Relaxed structures: P4/mmm MnIr(101) on R-3m MgCN2(01-12)

2 cells of MnIr(101) on 3 of MgCN2(01-12), with [1-1-1] along [01-1-1]; the film is strained by +4.6% and −4.4% in the plane and −0.1% along its normal. The learned potential PET-MAD placed the film on the substrate, for up to three pairs of terminations. DFT then relaxed up to 6 Å on each side of the interface, with the rest of the substrate held and the rest of the film rigid, and the same atoms of each slab alone.

The strained slab of P4/mmm MnIr(101) alone (24 Ir and 24 Mn atoms), relaxed in r2SCAN+rVV10:
48
Lattice="0 5.0642 0 -9.7286 0 0 0 0 24" pbc="T T F"
Mn -2.128 0.211 6.514
Mn -9.424 1.477 6.514
Mn -6.992 2.743 6.514
Mn -4.56 4.009 6.514
Ir -6.988 0.204 6.651
Ir -4.556 1.47 6.651
Ir -2.124 2.736 6.651
Ir -9.42 4.002 6.651
Mn -5.478 0.284 8.751
Ir -0.622 0.288 8.758
Ir -7.918 1.554 8.758
Mn -3.045 1.55 8.751
Ir -5.486 2.82 8.758
Mn -0.613 2.817 8.751
Mn -7.91 4.082 8.751
Ir -3.054 4.086 8.758
Mn -8.851 0.399 10.919
Ir -3.99 0.398 10.922
Mn -6.419 1.665 10.919
Ir -1.558 1.664 10.922
Ir -8.854 2.93 10.922
Mn -3.987 2.931 10.919
Ir -6.422 4.196 10.922
Mn -1.554 4.197 10.919
Ir -7.363 0.523 13.086
Mn -2.499 0.523 13.086
Ir -4.931 1.789 13.086
Mn -0.067 1.789 13.086
Mn -7.363 3.055 13.086
Ir -2.499 3.055 13.086
Mn -4.931 4.321 13.086
Ir -0.067 4.321 13.086
Mn -5.819 0.643 15.258
Ir -0.955 0.643 15.258
Ir -8.251 1.91 15.258
Mn -3.387 1.91 15.258
Ir -5.819 3.176 15.258
Mn -0.955 3.176 15.258
Mn -8.251 4.442 15.258
Ir -3.387 4.442 15.258
Mn -9.139 0.764 17.43
Ir -4.275 0.764 17.43
Mn -6.707 2.03 17.43
Ir -1.843 2.03 17.43
Ir -9.139 3.296 17.43
Mn -4.275 3.296 17.43
Ir -6.707 4.562 17.43
Mn -1.843 4.562 17.43
